Relaxed crystal structures

IrPtSnSiSb (P4/nmm), relaxed in r2SCAN+rVV10:
{"group": "P4/nmm", "origin": 2, "cell": {"a": 3.697, "c": 14.486}, "sites": [["Ir", "2c", 0.25, 0.25, 0.1023], ["Pt", "2c", 0.25, 0.25, 0.6159], ["Sn", "2c", 0.25, 0.25, 0.4245], ["Si", "2a", 0.75, 0.25, 0], ["Sb", "2c", 0.25, 0.25, 0.798]]}

IrPtSnSiSb (P-3m1), relaxed in r2SCAN+rVV10:
{"group": "P-3m1", "cell": {"a": 3.899, "c": 15.359}, "sites": [["Ir", "2d", "1/3", "2/3", 0.1053], ["Si", "2d", "1/3", "2/3", 0.9507], ["Sn", "2c", 0, 0, 0.211], ["Pt", "2d", "1/3", "2/3", 0.3052], ["Sb", "2d", "1/3", "2/3", 0.5982]]}

IrPtSnSiSb (P-3m1), no spin, relaxed in r2SCAN+rVV10:
{"group": "P-3m1", "cell": {"a": 4.161, "c": 12.834}, "sites": [["Ir", "2d", "1/3", "2/3", 0.1236], ["Si", "2d", "1/3", "2/3", 0.9414], ["Sb", "2c", 0, 0, 0.2224], ["Pt", "2d", "1/3", "2/3", 0.3462], ["Sn", "2d", "1/3", "2/3", 0.5729]]}

IrPtSnSiSb (Cmc21), relaxed in r2SCAN+rVV10:
{"group": "Cmc2_1", "cell": {"a": 3.603, "b": 17.454, "c": 6.114}, "sites": [["Si", "4a", 0, 0.7753, 0.08], ["Pt", "4a", 0, 0.8256, 0.6955], ["Ir", "4a", 0, 0.327, 0.3031], ["Sn", "4a", 0, 0.4079, 0.9221], ["Sb", "4a", 0, 0.9371, 0.4096]]}

IrPtSnSiSb (Pnma), relaxed in r2SCAN+rVV10:
{"group": "Pnma", "cell": {"a": 17.306, "b": 3.422, "c": 6.544}, "sites": [["Ir", "4c", 0.0002, 0.25, 0.2312], ["Si", "4c", 0.0586, 0.25, 0.5611], ["Pt", "4c", 0.159, 0.75, 0.6868], ["Sn", "4c", 0.1044, 0.75, 0.0827], ["Sb", "4c", 0.2646, 0.25, 0.834]]}

IrPtSnSiSb (P21), relaxed in r2SCAN+rVV10:
{"group": "P2_1", "cell": {"a": 6.407, "b": 6.424, "c": 37.347, "beta": 89.33}, "sites": [["Ir", "2a", 0.7525, 0.1942, -0.0004], ["Si", "2a", 0.8888, 0.5441, 0.0136], ["Si", "2a", 0.4905, 0.4319, 0.0228], ["Ir", "2a", 0.6263, 0.7831, 0.036], ["Ir", "2a", 0.1305, 0.28, 0.0362], ["Si", "2a", 0.2679, 0.9338, 0.0496], ["Si", "2a", 0.8698, 0.0418, 0.0593], ["Ir", "2a", 0.5094, 0.2, 0.0727], ["Ir", "2a", 0.003, 0.6912, 0.0719], ["Si", "2a", 0.6479, 0.5426, 0.0867], ["Si", "2a", 0.2466, 0.4373, 0.0964], ["Ir", "2a", 0.3822, 0.7885, 0.106], ["Ir", "2a", 0.8937, 0.2754, 0.1082], ["Si", "2a", 0.0384, 0.9257, 0.1238], ["Si", "2a", 0.627, 0.0426, 0.132], ["Pt", "2a", 0.286, 0.1843, 0.1443], ["Ir", "2a", 0.7685, 0.7042, 0.1418], ["Sn", "2a", 0.4027, 0.5818, 0.1708], ["Sn", "2a", 0.9218, 0.3685, 0.177], ["Sn", "2a", 0.3903, 0.0821, 0.2123], ["Sn", "2a", 0.8795, 0.8387, 0.2085], ["Pt", "2a", 0.2542, 0.7062, 0.234], ["Pt", "2a", 0.7666, 0.2103, 0.2362], ["Sn", "2a", 0.1431, 0.3355, 0.2616], ["Sn", "2a", 0.6355, 0.588, 0.2601], ["Sn", "2a", 0.625, 1.0782, 0.3007], ["Sn", "2a", 0.1234, 0.8347, 0.2998], ["Pt", "2a", 0.2516, 0.2063, 0.3262], ["Pt", "2a", 0.7499, 0.7048, 0.3257], ["Sb", "2a", 0.3672, 0.5854, 0.3467], ["Sb", "2a", 0.8682, 0.3275, 0.3471], ["Sb", "2a", 0.3839, 0.0814, 0.3902], ["Sb", "2a", 0.884, 0.8302, 0.3898], ["Pt", "2a", 0.256, 0.7058, 0.4129], ["Pt", "2a", 0.7562, 0.2056, 0.413], ["Sb", "2a", 0.1318, 0.3283, 0.4346], ["Sb", "2a", 0.6323, 0.5837, 0.4345], ["Sb", "2a", 0.6271, 0.0819, 0.478], ["Sb", "2a", 0.1272, 0.8297, 0.4779], ["Pt", "2a", 0.25, 0.2058, 0.5]]}

PtSn2 (Pa-3), no spin, relaxed in r2SCAN+rVV10:
{"group": "Pa-3", "cell": {"a": 6.523}, "sites": [["Pt", "4a", 0, 0, 0], ["Sn", "8c", 0.3678, 0.3678, 0.3678]]}

PtSnSb (P213), no spin, relaxed in r2SCAN+rVV10:
{"group": "P2_13", "cell": {"a": 6.503}, "sites": [["Pt", "4a", 0.0032, 0.0032, 0.0032], ["Sn", "4a", 0.3717, 0.3717, 0.3717], ["Sb", "4a", 0.6261, 0.6261, 0.6261]]}

IrPtSnSiSb (P21), relaxed in r2SCAN+rVV10:
{"group": "P2_1", "cell": {"a": 6.416, "b": 6.436, "c": 9.493, "beta": 98.73}, "sites": [["Ir", "2a", 0.2343, 0.782, -0.0016], ["Si", "2a", 0.908, 0.9308, 0.0524], ["Si", "2a", 0.5102, 0.0409, 0.0798], ["Pt", "2a", 0.1892, 0.1758, 0.147], ["Ir", "2a", 0.6602, 0.7113, 0.1383], ["Sn", "2a", 0.3194, 0.5634, 0.242], ["Sn", "2a", 0.8347, 0.3637, 0.2693], ["Sb", "2a", 0.3582, 0.0768, 0.4134], ["Sb", "2a", 0.8482, 0.8266, 0.3996], ["Pt", "2a", 0.242, 0.6972, 0.4935]]}

IrPtSnSiSb (P1), relaxed in r2SCAN+rVV10:
{"group": "P1", "cell": {"a": 6.404, "b": 6.417, "c": 37.424, "alpha": 90.09, "beta": 89.34, "gamma": 90.01}, "sites": [["Ir", "1a", 0.7525, 0.194, 0.9996], ["Si", "1a", 0.8883, 0.5448, 0.0135], ["Si", "1a", 0.4904, 0.4319, 0.0228], ["Ir", "1a", 0.6257, 0.7835, 0.0361], ["Ir", "1a", 0.1301, 0.2806, 0.0362], ["Si", "1a", 0.2672, 0.9339, 0.0496], ["Si", "1a", 0.8694, 0.0427, 0.0593], ["Ir", "1a", 0.5089, 0.2003, 0.0727], ["Ir", "1a", 0.0022, 0.6918, 0.0719], ["Si", "1a", 0.6471, 0.5435, 0.0866], ["Si", "1a", 0.2461, 0.4379, 0.0963], ["Ir", "1a", 0.3815, 0.7896, 0.1061], ["Ir", "1a", 0.8931, 0.2767, 0.1081], ["Si", "1a", 0.0377, 0.9268, 0.1237], ["Si", "1a", 0.6267, 0.0441, 0.1319], ["Pt", "1a", 0.2857, 0.1846, 0.1442], ["Ir", "1a", 0.7681, 0.7053, 0.1417], ["Sn", "1a", 0.4022, 0.5819, 0.1704], ["Sn", "1a", 0.9229, 0.3706, 0.1769], ["Sn", "1a", 0.3844, 0.0807, 0.2123], ["Sn", "1a", 0.8736, 0.8407, 0.2084], ["Pt", "1a", 0.2487, 0.7018, 0.2335], ["Pt", "1a", 0.7617, 0.2146, 0.2357], ["Sn", "1a", 0.1366, 0.3308, 0.2624], ["Sn", "1a", 0.6303, 0.593, 0.2607], ["Sn", "1a", 0.6279, 0.0876, 0.3], ["Sn", "1a", 0.127, 0.8288, 0.299], ["Pt", "1a", 0.2521, 0.2016, 0.327], ["Pt", "1a", 0.75, 0.7132, 0.3262], ["Sn", "1a", 0.3678, 0.5839, 0.3494], ["Sn", "1a", 0.8698, 0.3337, 0.3499], ["Sb", "1a", 0.3838, 0.0839, 0.3916], ["Sb", "1a", 0.8833, 0.8314, 0.3912], ["Pt", "1a", 0.2535, 0.7083, 0.4151], ["Pt", "1a", 0.7538, 0.2074, 0.4153], ["Sb", "1a", 0.1292, 0.3299, 0.4362], ["Sb", "1a", 0.6293, 0.5864, 0.436], ["Sb", "1a", 0.6189, 0.083, 0.48], ["Sb", "1a", 0.1188, 0.8338, 0.4798], ["Pt", "1a", 0.2427, 0.209, 0.5021], ["Ir", "1a", 0.2474, 0.6942, 0.0004], ["Si", "1a", 0.1116, 0.0444, 0.9865], ["Si", "1a", 0.5096, 0.9311, 0.9772], ["Ir", "1a", 0.3742, 0.2831, 0.9639], ["Ir", "1a", 0.8702, 0.7798, 0.9638], ["Si", "1a", 0.7327, 0.4331, 0.9504], ["Si", "1a", 0.1308, 0.5415, 0.9408], ["Ir", "1a", 0.4918, 0.6996, 0.9271], ["Ir", "1a", 0.9977, 0.1903, 0.9281], ["Si", "1a", 0.3532, 0.0424, 0.9134], ["Si", "1a", 0.7543, 0.9365, 0.9038], ["Ir", "1a", 0.6193, 0.2878, 0.8938], ["Ir", "1a", 0.1076, 0.7738, 0.8918], ["Si", "1a", 0.9633, 0.4252, 0.8764], ["Si", "1a", 0.3746, 0.5407, 0.8681], ["Pt", "1a", 0.7163, 0.6849, 0.8556], ["Ir", "1a", 0.2325, 0.2022, 0.8582], ["Sn", "1a", 0.5994, 0.0827, 0.8291], ["Sn", "1a", 0.0837, 0.8653, 0.8234], ["Sn", "1a", 0.5972, 0.584, 0.7889], ["Sn", "1a", 0.1107, 0.3387, 0.7926], ["Pt", "1a", 0.7358, 0.2121, 0.7656], ["Pt", "1a", 0.2228, 0.7085, 0.7634], ["Sn", "1a", 0.8419, 0.8352, 0.7402], ["Sn", "1a", 0.3492, 0.0912, 0.7414], ["Sb", "1a", 0.36, 0.5875, 0.6989], ["Sb", "1a", 0.8616, 0.3318, 0.6999], ["Pt", "1a", 0.7342, 0.7076, 0.6756], ["Pt", "1a", 0.2357, 0.2111, 0.676], ["Sb", "1a", 0.6136, 0.0875, 0.6548], ["Sb", "1a", 0.1121, 0.8328, 0.6545], ["Sb", "1a", 0.6107, 0.5839, 0.6107], ["Sb", "1a", 0.1108, 0.3349, 0.6111], ["Pt", "1a", 0.7375, 0.2086, 0.5889], ["Pt", "1a", 0.2373, 0.7099, 0.5888], ["Sb", "1a", 0.8626, 0.8322, 0.5669], ["Sb", "1a", 0.3624, 0.0864, 0.5671], ["Sb", "1a", 0.365, 0.5859, 0.5238], ["Sb", "1a", 0.8652, 0.3316, 0.5239], ["Pt", "1a", 0.7427, 0.708, 0.502]]}

IrPtSnSiSb (P21), no spin, relaxed in r2SCAN+rVV10:
{"group": "P2_1", "cell": {"a": 6.407, "b": 6.443, "c": 18.84, "beta": 98.97}, "sites": [["Ir", "2a", 0.2582, 0.196, 0.0013], ["Si", "2a", 0.4041, 0.5395, 0.0283], ["Si", "2a", 0.0135, 0.4393, 0.0475], ["Ir", "2a", 0.1564, 0.7875, 0.0672], ["Ir", "2a", 0.6758, 0.2762, 0.0712], ["Si", "2a", 0.8312, 0.9274, 0.1027], ["Si", "2a", 0.4288, 0.0422, 0.1178], ["Pt", "2a", 0.1021, 0.1847, 0.144], ["Ir", "2a", 0.5785, 0.7059, 0.1391], ["Sn", "2a", 0.2387, 0.5799, 0.1956], ["Sn", "2a", 0.7593, 0.3689, 0.2078], ["Sn", "2a", 0.2833, 0.0755, 0.2785], ["Sn", "2a", 0.7712, 0.841, 0.2727], ["Pt", "2a", 0.1676, 0.7044, 0.3237], ["Pt", "2a", 0.6793, 0.2088, 0.3274], ["Sb", "2a", 0.0812, 0.3291, 0.3702], ["Sb", "2a", 0.5735, 0.5876, 0.3674], ["Sb", "2a", 0.6067, 0.0847, 0.4559], ["Sb", "2a", 0.1028, 0.8299, 0.4537], ["Pt", "2a", 0.2522, 0.2065, 0.5009]]}

IrPtSnSiSb (P21/c), relaxed in r2SCAN+rVV10:
{"group": "P2_1/c", "cell": {"a": 38.696, "b": 5.545, "c": 7.33, "beta": 91.72}, "sites": [["Ir", "4e", 0.1351, 0.0006, 0.1347], ["Ir", "4e", 0.1977, 0.5043, 0.4153], ["Ir", "4e", 0.2006, 0.0017, 0.3603], ["Ir", "4e", 0.2713, 0.5127, 0.0418], ["Pt", "4e", 0.0432, -0.0002, 0.3817], ["Pt", "4e", 0.2677, 0.0037, 0.1235], ["Pt", "4e", 0.3674, 0.5094, 0.3564], ["Pt", "4e", 0.4567, 0.5059, 0.118], ["Sn", "4e", 0.0773, 0.21, 0.6565], ["Sn", "4e", 0.3074, 0.209, 0.8424], ["Sn", "4e", 0.3326, 0.7312, 0.0888], ["Sn", "4e", 0.3997, 0.2169, 0.1304], ["Si", "4e", 0.1491, 0.2367, 0.3927], ["Si", "4e", 0.1776, 0.6899, 0.1336], ["Si", "4e", 0.2211, 0.1899, 0.6432], ["Si", "4e", 0.2518, 0.678, 0.3289], ["Sb", "4e", 0.0107, 0.7026, 0.6031], ["Sb", "4e", 0.099, 0.7142, 0.3575], ["Sb", "4e", 0.4222, 0.7003, 0.8351], ["Sb", "4e", 0.4878, 0.2016, 0.8988]]}

IrPtSnSiSb (Pc), no spin, relaxed in r2SCAN+rVV10:
{"group": "Pc", "cell": {"a": 38.464, "b": 5.545, "c": 7.34, "beta": 87.54}, "sites": [["Ir", "2a", 0, 0.2365, 0], ["Pt", "2a", 0.004, 0.2531, 0.5764], ["Si", "2a", 0.0212, 0.0723, 0.2839], ["Si", "2a", 0.0513, 0.4387, 0.0854], ["Ir", "2a", 0.0701, 0.2507, 0.7952], ["Ir", "2a", 0.0765, 0.248, 0.3584], ["Si", "2a", 0.0948, 0.0655, 0.0711], ["Si", "2a", 0.1237, 0.4366, 0.8715], ["Ir", "2a", 0.1424, 0.2522, 0.5813], ["Ir", "2a", 0.1494, 0.2479, 0.1484], ["Si", "2a", 0.1667, 0.0632, 0.8571], ["Si", "2a", 0.1963, 0.4377, 0.6648], ["Ir", "2a", 0.2165, 0.2552, 0.3828], ["Ir", "2a", 0.2199, 0.2434, 0.9356], ["Si", "2a", 0.2407, 0.0617, 0.6524], ["Si", "2a", 0.2689, 0.5006, 0.9001], ["Ir", "2a", 0.2831, 0.2506, 0.1489], ["Sb", "2a", 0.3196, 0.0349, 0.4124], ["Sn", "2a", 0.3414, 0.4603, 0.6052], ["Pt", "2a", 0.3756, 0.2511, 0.8678], ["Sb", "2a", 0.4078, 0.0484, 0.1349], ["Sb", "2a", 0.4309, 0.4553, 0.3289], ["Pt", "2a", 0.4632, 0.2466, 0.5958], ["Sb", "2a", 0.4967, 0.0524, 0.8671], ["Sn", "2a", 0.52, 0.4585, 0.0676], ["Pt", "2a", 0.5517, 0.2422, 0.3331], ["Sb", "2a", 0.5851, 0.0521, 0.6043], ["Sn", "2a", 0.6074, 0.458, 0.8103], ["Pt", "2a", 0.6401, 0.2432, 0.0758], ["Sb", "2a", 0.6732, 0.0536, 0.3487], ["Sn", "2a", 0.6955, 0.457, 0.5562], ["Pt", "2a", 0.728, 0.2426, 0.8224], ["Sb", "2a", 0.761, 0.0538, 0.0954], ["Sn", "2a", 0.7835, 0.4562, 0.3026], ["Pt", "2a", 0.8158, 0.2417, 0.5692], ["Sb", "2a", 0.8496, 0.0527, 0.8407], ["Sn", "2a", 0.8714, 0.4634, 0.0456], ["Pt", "2a", 0.9042, 0.2413, 0.3082], ["Sn", "2a", 0.9393, 1.0002, 0.5487], ["Sn", "2a", 0.9644, 0.4611, 0.2985]]}
